Relaxed structures from a DFT study of an O vacancy in a stack of amorphous Al2O3 between W(110) electrodes with 6.2 more O per nm²

They can include metastable forms and reference structures, such as a clean host or a free molecule. Learned potentials proposed many of the starting structures, and made any amorphous part.

A periodic cell (Al66O112W80), relaxed in r2SCAN:
258
Lattice="10.3903 0 0 -0.9665 10.9352 0 0.2203 -0.4904 27.9733" pbc="T T T"
W 0.672 0.271 0.001
W 0.184 5.739 0.012
W 5.223 6.966 0.042
W 5.064 9.613 0.016
W 3.172 2.239 0.132
W 0.551 2.865 0.065
W 5.684 4.175 0.087
W 2.684 7.659 0.082
W 8.976 10.077 2.143
W 4.631 0.489 2.207
W 1.983 1.179 2.235
W 9.677 1.89 2.186
W 7.06 2.537 2.219
W 4.365 3.241 2.24
W 1.705 3.947 2.194
W 9.439 4.627 2.172
W 6.795 5.27 2.196
W 1.469 6.673 2.202
W 9.225 7.35 2.177
W 6.562 8.01 2.153
W 1.24 9.399 2.182
W 6.3 10.729 2.16
W 4.13 5.966 2.259
W 3.894 8.7 2.261
W 0.744 0.16 4.437
W 8.492 0.841 4.435
W 0.505 2.898 4.449
W 8.231 3.586 4.448
W 0.254 5.633 4.434
W 7.998 6.311 4.421
W 0.011 8.377 4.428
W 7.752 9.047 4.406
W 5.093 9.726 4.44
W 5.818 1.524 4.46
W 3.164 2.197 4.463
W 5.594 4.255 4.471
W 2.923 4.943 4.462
W 5.346 6.981 4.46
W 2.666 7.686 4.468
W 2.428 10.412 4.481
W 9.209 7.348 6.63
W 6.532 8.018 6.632
W 6.302 10.777 6.634
W 4.62 0.507 6.739
W 9.683 1.889 6.697
W 7.058 2.56 6.69
W 4.362 3.226 6.702
W 1.685 3.916 6.67
W 9.446 4.622 6.696
W 6.794 5.279 6.744
W 4.12 5.975 6.707
W 1.464 6.646 6.667
W 3.859 8.71 6.708
W 1.239 9.413 6.726
W 8.962 10.109 6.677
W 1.959 1.175 6.756
W 7.799 9.107 8.749
W 2.831 4.883 8.843
W -0.064 8.33 8.772
W 5.262 9.743 8.784
W 8.452 0.981 8.898
W 5.743 1.549 8.918
W 3.149 2.217 8.853
W 5.609 4.159 8.882
W 0.146 5.721 8.907
W 7.985 6.449 8.886
W 5.331 7.114 8.889
W 2.57 7.683 8.933
W 0.492 2.865 9.005
W 8.228 3.689 9.002
W 0.74 0.216 9.054
W 2.387 10.306 9.134
O 4.441 5.242 10.132
O 6.783 0.443 10.25
O 1.814 6.057 10.157
O 9.277 9.479 10.212
O 2.143 3.46 10.29
O 4.196 1.164 10.448
O 9.998 1.367 10.44
O -0.301 4.206 10.356
O 6.742 6.633 10.416
O 2.003 -0.173 10.609
O 7.024 3.845 10.56
O 2.675 8.886 10.853
Al 4.385 8.37 10.977
Al 1.094 4.317 11.652
Al 6.901 -0.034 11.922
Al 4.264 5.307 11.861
Al 1.23 9.562 11.943
Al 8.77 9.6 11.923
O 8.603 -0.047 12.203
Al 4.023 1.064 12.239
O 4.911 6.941 12.163
Al 6.848 6.869 12.201
O 8.258 7.983 12.197
O 5.303 9.291 12.2
Al 9.743 1.533 12.304
Al 7.194 3.937 12.404
O 0.772 2.723 12.506
O 5.335 4.139 12.523
O 0.724 7.919 12.464
O 2.698 5.23 12.596
O 7.96 5.539 12.616
O 8.281 2.526 12.703
O 0.324 5.521 12.709
Al 9.454 6.719 12.759
O 5.717 0.854 12.919
O -0.294 10.279 12.856
O 2.409 10.486 12.977
O 3.425 2.46 13.19
Al 1.77 6.666 13.174
Al 4.977 8.205 13.639
O 3.209 8 13.818
Al 1.758 2.43 13.919
Al 4.874 3.356 14.092
O 6.426 7.24 14.055
O 9.852 1.199 14.177
O 6.746 3.635 14.304
Al 8.34 2.113 14.49
O 9.297 7.243 14.491
Al 2.49 9.484 14.487
Al 0.57 -0.231 14.723
Al 5.704 0.335 14.667
O 5.304 9.556 14.803
O 1.944 1.005 14.949
O 1.54 6.47 15.014
O 0.899 9.194 15.079
O 4.811 1.883 15.218
O 1.425 3.623 15.235
O 4.079 4.475 15.319
Al 7.71 7.298 15.253
O 7.136 1.13 15.422
O 8.91 3.429 15.565
Al 2.397 5.049 15.558
Al 0.27 7.626 15.555
Al 7.461 4.391 15.742
O 3.269 10.55 15.676
Al 3.269 1.057 16.122
O 7.322 8.641 16.343
Al 0.033 3.54 16.427
O 7.878 5.95 16.358
Al 5.646 9.102 16.501
Al 6.078 2.002 16.683
O 6.228 3.741 16.768
Al 8.834 9.46 16.853
Al 4.582 4.262 17.129
O 9.761 7.825 17.09
O 4.474 7.996 17.126
O 0.176 5.114 17.239
O 2.825 5.216 17.307
O 0.132 2.26 17.5
O 4.308 2.255 17.486
O 2.333 0.663 17.651
Al 9.079 6.168 17.932
O 5.418 10.181 17.901
O 7.104 1.69 18.054
Al 3.777 6.733 18.129
O 9.367 -0.31 18.155
Al 0.519 0.771 18.197
O 5.181 5.587 18.207
O 2.43 8.291 18.406
O 8.201 4.547 18.634
Al 1.443 5.286 18.617
Al 3.916 9.337 18.599
Al 7.733 0.212 18.821
Al 3.526 1.3 18.793
O 7.825 6.908 19.121
Al 7.709 2.941 19.179
Al 6.645 5.378 19.268
O 0.22 6.474 19.281
Al 1 8.12 19.447
O 4.22 -0.118 19.622
O 2.909 6.066 19.574
O 0.013 9.481 19.693
O 6.108 3.583 19.752
O 0.931 4.108 19.835
O 0.95 1.149 19.911
O 4.592 8.258 19.91
O 8.548 1.613 19.978
O 3.34 2.574 19.977
Al 1.617 2.654 20.477
O 6.282 10.504 20.503
Al 3.36 7.226 20.811
Al -0.167 5.248 20.874
Al 7.87 7.135 20.894
Al 0.945 -0.313 20.966
Al 4.865 3.185 20.974
O 6.482 5.991 21.006
O 1.799 8.015 21.095
Al 5.558 9.042 21.243
Al 8.369 0.664 21.429
O 9.032 4.102 21.408
Al 4.067 0.067 21.46
O 9.474 6.821 21.544
O 3.955 4.541 21.793
O 9.818 -0.274 21.895
O 4.878 1.604 21.874
O 7.185 8.474 21.874
O 2.337 0.199 21.991
O 1.166 5.585 22.045
O 4.079 9.663 22.125
O 1.7 2.807 22.228
O 6.189 3.751 22.347
O 4.372 7.139 22.265
Al 5.404 5.543 22.397
Al 0.738 7.341 22.393
Al 7.944 3.506 22.547
O 7.631 1.723 22.623
Al 2.361 4.431 22.555
Al 8.489 9.16 23.127
O -0.089 8.71 23.192
Al 5.93 2.039 23.285
Al 1.565 1.373 23.451
Al 3.664 8.431 23.504
O 2.172 7.279 23.738
O 5.934 5.851 24.072
O 0.039 2.167 24.228
O 7.601 10.431 24.175
O 5.742 0.512 24.256
O 3.128 1.678 24.303
O 8.059 3.815 24.303
O 2.619 4.581 24.283
O 8.16 7.796 24.353
O 5.312 8.649 24.373
O 2.579 9.688 24.386
O 0.975 -0.048 24.472
O 5.32 3.142 24.64
O -0.083 5.353 24.674
Al 0.82 9.274 24.753
Al 5.967 10.278 24.842
Al 4.102 0.328 24.916
Al 9.731 3.641 24.942
Al 1.596 6.06 24.945
Al 6.524 7.324 24.917
Al 3.587 3.276 25.023
Al 9.779 0.582 25.11
Al 6.522 4.482 25.219
Al 9.228 6.719 25.39
O 0.424 7.614 25.569
O 7.673 5.848 25.864
O 8.678 1.584 26.183
O 5.135 4.885 26.54
O 6.884 -0.342 26.612
O 2.775 3.034 26.566
O 2.18 5.763 26.619
O 6.351 7.932 26.642
O 1.058 9.695 26.63
O 8.791 10.206 26.558
O 4.278 0.508 26.66
O 10.197 3.612 26.685
W 8.362 2.944 27.843
W 0.246 7.872 27.754
W 8.645 0.368 27.877
W 3.22 4.486 27.949
W 8.218 5.786 27.907
W 8.119 8.442 27.928
W 5.956 1.021 27.964
W 2.661 9.785 27.966

A periodic cell (Al66O112W80), relaxed in r2SCAN:
258
Lattice="10.3903 0 0 -0.9665 10.9352 0 0.2203 -0.4904 27.9733" pbc="T T T"
W 0.172 5.734 0.006
W 5.214 6.969 0.032
W 5.052 9.617 0.011
W 3.161 2.243 0.129
W 0.533 2.859 0.077
W 5.674 4.19 0.073
W 2.672 7.659 0.071
W 6.551 8.018 2.144
W 8.963 10.088 2.134
W 6.288 10.741 2.149
W 4.618 0.501 2.202
W 1.973 1.188 2.233
W 9.663 1.902 2.182
W 7.045 2.555 2.214
W 4.355 3.253 2.243
W 1.696 3.953 2.201
W 9.426 4.635 2.177
W 6.781 5.28 2.197
W 1.459 6.672 2.2
W 9.215 7.357 2.171
W 1.226 9.405 2.173
W 4.119 5.97 2.257
W 3.881 8.708 2.251
W 0.728 0.173 4.418
W 8.472 0.859 4.431
W 0.243 5.639 4.441
W 7.985 6.319 4.425
W 0.004 8.381 4.421
W 7.742 9.062 4.39
W 5.087 9.741 4.424
W 5.8 1.548 4.46
W 3.148 2.22 4.468
W 0.491 2.912 4.457
W 8.214 3.604 4.455
W 5.575 4.273 4.486
W 2.913 4.955 4.481
W 5.329 6.995 4.458
W 2.656 7.694 4.459
W 2.417 10.429 4.466
W 9.212 7.354 6.629
W 6.536 8.036 6.619
W 8.95 10.117 6.647
W 6.281 10.794 6.623
W 4.605 0.529 6.724
W 1.933 1.19 6.742
W 9.644 1.897 6.669
W 7.011 2.597 6.705
W 4.334 3.271 6.742
W 1.668 3.943 6.717
W 9.433 4.634 6.727
W 4.116 5.971 6.741
W 1.463 6.646 6.68
W 3.848 8.727 6.683
W 1.222 9.431 6.684
W 6.782 5.303 6.756
W -0.004 8.314 8.742
W 7.814 9.11 8.726
W 3.099 2.216 8.825
W 5.37 7.19 8.825
W 2.668 7.734 8.835
W 5.247 9.769 8.789
W 8.404 0.982 8.889
W 5.71 1.599 8.912
W 0.393 2.843 8.942
W 7.973 6.449 8.891
W 0.687 0.207 9
W 8.16 3.634 9.01
W 2.825 4.958 9.022
W 0.189 5.774 8.96
W 5.538 4.201 9.06
W 2.405 10.352 9.069
O 6.748 0.474 10.246
O 1.966 3.285 10.224
O 9.314 9.444 10.179
O 9.843 4.103 10.32
O 9.976 1.317 10.446
O 6.636 6.449 10.406
O 2.008 -0.152 10.518
O 4.19 1.214 10.454
O 4.179 4.733 10.511
O 6.99 3.782 10.642
O 1.599 5.679 10.582
O 2.665 8.852 10.86
Al 4.38 8.35 10.958
Al 0.796 4.309 11.519
Al 1.233 9.56 11.8
Al 8.688 9.58 11.817
Al 6.851 -0.038 11.901
Al 4.196 5.315 12.126
O 8.549 -0.071 12.208
Al 4.034 1.109 12.217
Al 6.798 6.806 12.183
O 4.877 6.97 12.201
O 8.195 7.964 12.171
O 5.228 9.317 12.229
Al 9.722 1.471 12.262
Al 7.251 3.932 12.428
O 0.722 2.74 12.547
O 0.678 8.005 12.556
O 8.336 2.508 12.736
O 5.466 4.324 12.729
O 7.981 5.549 12.693
O -0.338 10.366 12.658
O 0.322 5.535 12.798
Al 9.419 6.75 12.805
O 2.28 10.57 12.943
O 5.705 0.861 12.954
O 3.53 2.574 13.141
Al 1.698 6.738 13.236
O 2.884 5.406 13.321
Al 4.956 8.259 13.677
Al 1.889 2.658 13.837
O 3.173 8.131 13.891
Al 4.995 3.359 14.148
O 6.392 7.265 14.135
Al 0.775 -0.027 14.336
O 9.779 1.046 14.252
O 6.856 3.512 14.379
Al 2.37 9.579 14.444
Al 8.331 2.105 14.521
O 9.238 7.407 14.521
Al 5.729 0.35 14.707
O 1.986 1.187 14.862
O 5.388 9.596 14.863
O 1.463 6.66 15.1
O 0.672 9.471 15.107
O 4.846 1.9 15.249
O 1.521 3.756 15.195
Al 2.552 5.217 15.262
Al 7.679 7.348 15.323
O 4.204 4.465 15.356
O 7.157 1.119 15.52
O 8.993 3.422 15.559
Al 0.201 7.79 15.573
O 3.221 10.571 15.615
Al 7.54 4.379 15.769
Al 3.312 1.126 16.082
Al 0.148 3.526 16.353
O 7.968 5.954 16.378
Al 5.746 9.179 16.546
O 7.42 8.626 16.555
Al 6.178 2.027 16.795
O 6.287 3.784 16.827
Al 4.592 4.277 17.089
O 2.826 5.32 17.18
O -0.505 7.794 17.199
O 4.546 8.083 17.181
O 0.162 5.017 17.285
O 0.19 2.195 17.393
O 4.368 2.236 17.515
O 2.352 0.65 17.591
Al 9.18 6.081 17.919
O 5.458 10.298 17.915
Al 3.722 6.769 18.043
Al 8.61 8.794 17.992
O 7.294 1.84 18.136
Al 0.551 0.76 18.186
O 5.142 5.605 18.184
O 8.464 10.573 18.179
O 2.444 8.294 18.373
Al 1.49 5.227 18.567
Al 3.963 9.347 18.59
Al 3.537 1.269 18.775
O 8.147 4.758 18.768
Al 7.785 0.302 18.864
O 8.085 7.45 19.053
Al 6.456 5.196 19.275
O 0.243 6.389 19.278
Al 7.914 3.035 19.431
Al 1.029 8.035 19.417
O 2.912 6.059 19.52
O 4.22 -0.142 19.608
O -0.093 9.336 19.628
O 6.124 3.508 19.774
O 0.945 4.024 19.783
O 1.025 1.059 19.877
O 4.605 8.274 19.901
O 8.669 1.546 20.043
O 3.362 2.541 19.966
Al 1.649 2.59 20.471
O 6.303 10.489 20.513
Al -0.186 5.166 20.815
Al 3.383 7.212 20.772
Al 7.904 7.192 20.839
O 6.513 6.039 20.851
Al -0.005 10.519 20.942
Al 4.858 3.149 21.001
O 1.791 7.959 21.058
O 8.905 3.96 21.158
Al 5.56 9.015 21.266
Al 4.077 0.041 21.459
Al 8.393 0.598 21.492
O 9.439 6.697 21.516
O 3.957 4.546 21.752
O 9.85 -0.342 21.874
O 2.348 0.134 21.94
O 4.883 1.581 21.883
O 7.201 8.456 21.874
O 1.125 5.493 22.003
O 4.076 9.639 22.117
O 1.715 2.765 22.209
O 4.429 7.139 22.203
O 6.197 3.777 22.297
Al 5.433 5.549 22.358
Al 0.746 7.261 22.387
Al 7.939 3.491 22.522
O 7.617 1.718 22.605
Al 2.368 4.401 22.55
O -0.072 8.659 23.134
Al 8.512 9.139 23.155
Al 5.932 1.996 23.307
Al 1.555 1.354 23.463
Al 3.672 8.402 23.503
O 2.208 7.2 23.663
O 5.964 5.843 24.021
O 7.583 10.439 24.126
O 5.731 0.468 24.245
O 0.038 2.157 24.201
O 8.09 3.835 24.242
O 3.13 1.648 24.29
O 2.63 4.55 24.264
O 5.322 8.619 24.344
O 0.939 -0.087 24.414
O 8.189 7.805 24.369
O 2.571 9.648 24.363
O 5.336 3.131 24.601
O -0.076 5.338 24.657
Al 0.812 9.257 24.757
Al 4.092 0.289 24.924
Al 1.597 6.05 24.948
Al 6.555 7.292 24.929
Al 5.966 10.244 24.851
Al 3.607 3.261 25.024
Al 9.733 3.626 24.957
Al 9.766 0.574 25.116
Al 6.536 4.476 25.231
Al 9.251 6.717 25.443
O 0.472 7.595 25.526
O 7.652 5.866 25.834
O 8.667 1.605 26.145
O 5.123 4.888 26.501
O 8.769 10.214 26.526
O 6.878 -0.334 26.603
O 2.794 3.036 26.552
O 2.183 5.751 26.606
O 6.34 7.95 26.625
O 1.048 9.726 26.595
O 4.272 0.513 26.651
O 10.225 3.602 26.676
W 8.35 2.965 27.834
W 0.25 7.869 27.782
W 8.635 0.384 27.863
W 3.207 4.482 27.948
W 8.197 5.794 27.914
W 8.114 8.454 27.913
W 0.877 -0.213 27.959
W 5.945 1.033 27.961
W 2.645 9.784 27.953

A periodic cell (Al66O112W80, net moment 1 μB), relaxed in r2SCAN:
258
Lattice="10.3903 0 0 -0.9665 10.9352 0 0.2203 -0.4904 27.9733" pbc="T T T"
W 0.171 5.731 0.005
W 5.21 6.968 0.036
W 5.048 9.617 0.013
W 3.154 2.24 0.125
W 0.53 2.859 0.077
W 5.67 4.183 0.079
W 2.668 7.651 0.072
W 6.547 8.013 2.149
W 8.96 10.082 2.137
W 4.613 0.497 2.203
W 1.969 1.185 2.235
W 9.659 1.898 2.184
W 7.041 2.548 2.217
W 4.35 3.249 2.241
W 1.691 3.95 2.2
W 9.422 4.632 2.178
W 6.778 5.277 2.199
W 1.455 6.67 2.2
W 9.211 7.353 2.173
W 1.222 9.401 2.175
W 6.283 10.737 2.153
W 4.114 5.967 2.259
W 3.876 8.704 2.255
W 0.726 0.17 4.422
W 8.471 0.854 4.433
W 0.24 5.637 4.443
W 7.982 6.316 4.429
W 0 8.379 4.426
W 7.739 9.058 4.396
W 5.083 9.736 4.43
W 5.797 1.543 4.462
W 3.146 2.215 4.468
W 0.488 2.909 4.457
W 8.211 3.601 4.456
W 5.573 4.269 4.487
W 2.911 4.953 4.481
W 5.326 6.992 4.463
W 2.652 7.691 4.464
W 2.413 10.425 4.47
W 9.21 7.355 6.635
W 6.533 8.033 6.627
W 6.282 10.792 6.628
W 4.604 0.523 6.73
W 1.932 1.185 6.745
W 9.646 1.895 6.673
W 7.012 2.592 6.706
W 4.335 3.264 6.74
W 1.667 3.938 6.711
W 9.43 4.632 6.726
W 4.112 5.97 6.744
W 1.461 6.645 6.684
W 3.843 8.725 6.693
W 1.22 9.426 6.695
W 8.948 10.115 6.658
W 6.78 5.299 6.761
W 7.819 9.116 8.74
W 3.104 2.209 8.829
W 5.367 7.193 8.835
W -0.011 8.317 8.758
W 5.253 9.767 8.79
W 8.407 0.993 8.899
W 5.712 1.589 8.923
W 0.401 2.841 8.949
W 7.972 6.462 8.9
W 2.659 7.736 8.862
W 0.695 0.204 9.019
W 8.165 3.64 9.009
W 5.534 4.189 9.046
W 2.824 4.942 9.006
W 0.185 5.766 8.951
W 2.395 10.347 9.093
O 1.989 3.302 10.207
O 9.302 9.458 10.199
O 6.753 0.454 10.251
O 9.858 4.122 10.31
O 9.989 1.335 10.439
O 6.664 6.501 10.411
O 1.997 -0.162 10.543
O 4.195 1.204 10.453
O 4.195 4.773 10.487
O 1.599 5.692 10.536
O 6.988 3.827 10.614
O 2.676 8.873 10.841
Al 4.388 8.351 10.987
Al 0.811 4.332 11.531
Al 6.89 -0.027 11.921
Al 1.239 9.586 11.867
Al 8.752 9.59 11.887
Al 4.218 5.32 12.121
O 8.588 -0.064 12.195
Al 4.069 1.107 12.234
Al 6.834 6.831 12.205
O 4.911 6.969 12.197
O 8.239 7.969 12.177
O 5.267 9.32 12.225
Al 9.75 1.493 12.294
Al 7.252 3.946 12.421
O 0.749 2.764 12.504
O 0.714 7.985 12.523
O 8.322 2.524 12.687
O 5.465 4.294 12.7
O 8.003 5.552 12.671
O 0.348 5.542 12.792
Al 9.453 6.756 12.827
O -0.306 10.35 12.777
O 2.368 10.55 12.922
O 5.746 0.876 12.962
O 3.535 2.557 13.148
O 2.9 5.398 13.289
Al 1.737 6.748 13.263
Al 5.002 8.267 13.69
Al 1.871 2.595 13.831
O 3.222 8.112 13.871
O 6.444 7.275 14.12
O 9.807 1.164 14.183
Al 4.999 3.36 14.151
O 6.867 3.539 14.36
Al 2.43 9.569 14.434
Al 8.338 2.154 14.497
O 9.283 7.396 14.536
Al 0.659 -0.087 14.582
Al 5.771 0.36 14.723
O 1.998 1.132 14.836
O 5.439 9.601 14.867
O 1.497 6.625 15.101
O 0.807 9.379 15.096
O 1.536 3.724 15.178
O 4.858 1.909 15.266
Al 2.566 5.182 15.268
Al 7.72 7.379 15.338
O 4.229 4.475 15.356
O 7.184 1.159 15.514
O 9.011 3.466 15.53
Al 0.252 7.775 15.606
O 3.284 10.57 15.593
Al 7.558 4.413 15.75
Al 3.322 1.097 16.026
Al 0.157 3.537 16.343
O 7.979 5.974 16.381
O 7.423 8.622 16.58
Al 5.759 9.185 16.569
Al 6.207 2.058 16.803
O 6.329 3.813 16.815
Al 4.617 4.257 17.102
O 2.831 5.301 17.184
O -0.489 7.768 17.22
O 4.54 8.089 17.182
O 0.169 5.03 17.276
O 0.198 2.234 17.411
O 2.438 0.703 17.547
O 4.445 2.337 17.56
Al 9.18 6.09 17.92
O 5.431 10.316 17.923
Al 0.549 0.695 18.01
Al 3.722 6.759 18.031
Al 8.641 8.823 18.002
O 7.303 1.85 18.149
O 5.149 5.61 18.184
O 8.382 10.568 18.278
O 2.438 8.289 18.378
Al 1.488 5.213 18.564
Al 3.946 9.355 18.584
Al 3.581 1.313 18.746
O 8.154 4.766 18.787
Al 7.763 0.31 18.896
O 8.083 7.449 19.05
Al 6.46 5.211 19.278
O 0.241 6.371 19.294
Al 7.905 3.044 19.428
Al 1.013 8.019 19.402
O 2.914 6.058 19.52
O 4.212 -0.123 19.601
O -0.135 9.292 19.612
O 1.016 1.026 19.766
O 6.122 3.525 19.79
O 0.935 4.023 19.789
O 4.595 8.292 19.908
O 3.345 2.541 19.97
O 8.638 1.58 20.091
Al 1.608 2.549 20.414
O 6.262 10.522 20.552
Al -0.197 5.172 20.808
Al 3.371 7.226 20.759
Al 7.894 7.205 20.828
O 6.5 6.048 20.862
Al -0.047 10.539 20.86
Al 4.836 3.148 20.99
O 1.775 7.962 21.055
O 8.902 3.986 21.197
Al 5.539 9.039 21.268
Al 4.045 0.047 21.438
Al 8.375 0.613 21.513
O 9.429 6.715 21.52
O 3.94 4.536 21.76
O 9.845 -0.332 21.871
O 2.301 0.131 21.91
O 4.857 1.584 21.888
O 7.184 8.466 21.875
O 1.106 5.496 22.011
O 4.041 9.646 22.123
O 1.672 2.738 22.169
O 4.397 7.136 22.209
O 6.18 3.776 22.316
Al 5.412 5.551 22.351
Al 0.723 7.264 22.37
Al 7.923 3.493 22.53
Al 2.333 4.372 22.513
O 7.604 1.721 22.645
Al 8.499 9.137 23.139
O -0.092 8.64 23.161
Al 5.909 2.006 23.302
Al 1.529 1.322 23.414
Al 3.647 8.4 23.492
O 2.181 7.207 23.679
O 5.941 5.848 24.026
O 7.572 10.433 24.132
O 0.021 2.143 24.198
O 2.585 4.526 24.24
O 5.713 0.478 24.253
O 3.097 1.63 24.271
O 8.066 3.833 24.261
O 0.929 -0.097 24.423
O 8.163 7.801 24.368
O 5.3 8.624 24.351
O 2.552 9.643 24.374
O 5.301 3.133 24.612
O -0.097 5.33 24.663
Al 0.795 9.24 24.745
Al 5.948 10.252 24.841
Al 4.071 0.286 24.914
Al 1.585 6.027 24.929
Al 6.527 7.303 24.92
Al 3.561 3.237 24.991
Al 9.719 3.613 24.951
Al 9.756 0.568 25.105
Al 6.508 4.483 25.21
Al 9.228 6.706 25.411
O 0.441 7.587 25.547
O 7.643 5.855 25.845
O 8.664 1.596 26.157
O 2.789 3.031 26.545
O 5.134 4.895 26.519
O 8.765 10.21 26.536
O 6.871 -0.34 26.602
O 4.256 0.507 26.648
O 2.177 5.748 26.597
O 6.331 7.94 26.632
O 1.034 9.699 26.611
O 10.207 3.598 26.68
W 8.346 2.954 27.84
W 0.238 7.867 27.762
W 8.626 0.376 27.866
W 3.206 4.477 27.939
W 8.199 5.787 27.909
W 8.106 8.445 27.918
W 0.87 -0.22 27.965
W 5.936 1.027 27.958
W 2.641 9.78 27.957
